Relaxed crystal structures

ZrNi4In (F-43m), relaxed in PBEsol:
{"group": "F-43m", "cell": {"a": 6.829}, "sites": [["Zr", "4a", 0, 0, 0], ["Ni", "16e", 0.6249, 0.6249, 0.6249], ["In", "4c", 0.25, 0.25, 0.25]]}

ZrTaNi6 (Pmma), relaxed in r2SCAN:
{"group": "Pmma", "cell": {"a": 4.276, "b": 5.175, "c": 8.949}, "sites": [["Zr", "2e", 0.25, 0, 0.8325], ["Ta", "2f", 0.25, 0.5, 0.3326], ["Ni", "2e", 0.25, 0, 0.3456], ["Ni", "2f", 0.25, 0.5, 0.8362], ["Ni", "4k", 0.25, 0.2675, 0.0813], ["Ni", "4k", 0.25, 0.2478, 0.5781]]}
